Relaxed structures: Ti2WCo9

One point defect at a time was put into Ti2WCo9: Ti-on-Co antisite (site 1 of 3); Ti-on-Co antisite (site 2 of 3). The perfect cell has 36 atoms. Its lattice was held, and the atoms relaxed.

Ti2WCo9 (R3m), relaxed in r2SCAN:
{"group": "R3m", "cell": {"a": 5.028, "c": 18.335}, "sites": [["Co", "9b", 0.0008, 0.5004, 0.2196], ["Co", "9b", 0.0149, 0.5075, 0.4429], ["Co", "9b", 0.1739, 0.3477, 0.3306], ["Ti", "3a", 0, 0, 0.0014], ["Ti", "3a", 0, 0, 0.2199], ["W", "3a", 0, 0, 0.4387]]}

Ti2WCo9 (R3m), relaxed in PBEsol:
{"group": "R3m", "cell": {"a": 5.012, "c": 18.265}, "sites": [["Co", "9b", 0.0005, 0.5003, 0.2196], ["Co", "9b", 0.0143, 0.5071, 0.4429], ["Co", "9b", 0.1738, 0.3475, 0.3306], ["Ti", "3a", 0, 0, 0.0013], ["Ti", "3a", 0, 0, 0.22], ["W", "3a", 0, 0, 0.4388]]}

A neutral Ti-on-Co antisite (site 1 of 3) in Ti2WCo9 (R3m), 36-atom cell, relaxed in r2SCAN:
36
Lattice="-2.5138 1.4514 6.1115 5.0277 -2.9027 6.1115 0 8.7082 0" pbc="T T T"
Co -0.016 4.33 0.06
Co 1.279 -0.719 2.103
Co -0.002 1.468 2.097
Co 1.241 3.622 2.097
Ti 0.008 5.823 2.081
Co -1.181 0.685 4.102
Co 1.234 0.683 4.102
Co 2.539 2.944 4.102
Co 1.33 5.034 4.102
Co -1.244 5.065 4.11
Co 0.006 7.322 4.107
W 0.017 2.893 4.168
W 2.449 7.153 4.188
Co 1.215 -0.701 6.141
Co -0.009 1.387 6.147
Co -1.347 3.68 6.129
Co 1.308 3.668 6.147
Co 3.729 3.652 6.141
Ti 0.001 5.815 6.106
Ti 5.02 5.8 6.106
Co 3.783 -0.7 6.172
Ti 2.435 1.497 6.205
Co 2.51 5.728 6.178
Co -1.192 8.024 6.178
Ti -0.085 2.952 8.054
Co 1.212 0.699 8.191
Co 3.741 0.743 8.209
Co 2.515 2.955 8.191
Co 1.262 5.057 8.214
Co 3.781 5.083 8.19
Co 0.002 7.246 8.19
Ti 2.503 7.241 8.193
Co 2.533 -0.004 10.222
Ti 1.409 2.089 10.18
Co 1.204 6.494 10.218
W 2.572 4.463 10.3

A neutral Ti-on-Co antisite (site 1 of 3) in Ti2WCo9 (R3m), 36-atom cell, relaxed in PBEsol:
36
Lattice="-2.5061 1.4469 6.0884 5.0123 -2.8938 6.0884 0 8.6815 0" pbc="T T T"
Co -0.019 4.316 0.058
Co 1.272 -0.717 2.093
Co 0 1.46 2.086
Co 1.241 3.611 2.086
Ti 0.011 5.804 2.073
Co -1.178 0.687 4.087
Co 1.24 0.681 4.086
W 0.016 2.884 4.149
Co 2.536 2.926 4.086
Co -1.241 5.049 4.094
Co 1.323 5.018 4.087
Co 0.005 7.297 4.092
W 2.443 7.133 4.17
Co 1.213 -0.698 6.12
Co 3.771 -0.695 6.146
Co -0.006 1.381 6.122
Co 3.717 3.639 6.12
Co -1.343 3.669 6.105
Co 1.307 3.656 6.122
Ti 0.004 5.797 6.082
Ti 5.006 5.78 6.082
Ti 2.429 1.492 6.196
Co 2.505 5.713 6.155
Co -1.189 7.996 6.155
Ti -0.085 2.943 8.011
Co 1.209 0.699 8.167
Co 3.729 0.741 8.179
Co 2.505 2.945 8.167
Co 1.257 5.045 8.182
Co 3.771 5.067 8.159
Co 0.004 7.223 8.159
Ti 2.497 7.217 8.162
Ti 1.378 2.098 10.144
Co 2.525 -0.003 10.182
Co 1.202 6.476 10.18
W 2.563 4.447 10.259

A neutral Ti-on-Co antisite (site 2 of 3) in Ti2WCo9 (R3m), 36-atom cell, relaxed in r2SCAN:
36
Lattice="-2.5138 1.4514 6.1115 5.0277 -2.9027 6.1115 0 8.7082 0" pbc="T T T"
Co -0.009 4.27 0.076
Co 0.002 1.454 2.089
Co 1.24 3.609 2.05
Ti -0.004 5.808 2.087
Co 1.256 7.981 2.089
Co -1.208 0.703 4.109
Co 1.206 0.692 4.12
Co 2.551 2.92 4.107
Co -1.33 5.027 4.084
Co 1.366 5.017 4.06
Co 0.009 7.347 4.084
W 0.014 2.899 4.169
W 2.524 7.246 4.169
Ti -0.058 5.839 5.919
Ti 5.02 -2.898 6.108
Ti 2.505 1.456 6.108
Co 1.216 -0.7 6.161
Co 3.828 -0.694 6.151
Co 0.001 1.386 6.151
Co -1.299 3.651 6.161
Co 1.275 3.659 6.151
Co 3.681 3.68 6.206
Co 2.497 5.775 6.151
Co -1.188 8.032 6.187
Ti 2.594 -1.325 8.189
Co 1.256 0.723 8.2
Co 3.771 0.727 8.201
Ti -0.069 2.771 8.189
Co 2.494 2.904 8.238
Ti 1.216 5.103 8.163
Co 3.76 5.096 8.238
Co 0.008 7.281 8.162
Co 2.517 0.061 10.231
Co 1.301 2.146 10.221
Co 1.26 6.49 10.219
W 2.562 4.326 10.419

A neutral Ti-on-Co antisite (site 2 of 3) in Ti2WCo9 (R3m), 36-atom cell, relaxed in PBEsol:
36
Lattice="-2.5061 1.4469 6.0884 5.0123 -2.8938 6.0884 0 8.6815 0" pbc="T T T"
Co -0.008 4.257 0.075
Co 1.235 3.6 2.042
Co 0.004 1.448 2.081
Ti -0.005 5.791 2.078
Co 1.251 7.958 2.081
Co 1.361 5.002 4.05
Co -1.207 0.701 4.094
Co 1.206 0.693 4.104
Co 2.544 2.907 4.095
Co -1.325 5.012 4.069
Co 0.01 7.323 4.069
W 0.013 2.891 4.153
W 2.515 7.225 4.153
Ti -0.059 5.822 5.899
Ti 5.006 -2.889 6.087
Co 1.213 -0.699 6.137
Co 3.815 -0.694 6.128
Co 0.003 1.383 6.128
Ti 2.499 1.45 6.087
Co -1.295 3.639 6.137
Co 1.27 3.65 6.131
Co 2.486 5.757 6.131
Co 3.67 3.669 6.176
Co -1.185 8.007 6.164
Ti 1.203 5.093 8.138
Co 0.006 7.259 8.131
Ti 2.587 -1.323 8.157
Co 1.254 0.72 8.169
Co 3.758 0.725 8.169
Ti -0.067 2.762 8.157
Co 2.488 2.895 8.204
Co 3.749 5.079 8.204
Co 2.509 0.056 10.192
Co 1.296 2.141 10.183
Co 1.26 6.472 10.184
W 2.555 4.312 10.371
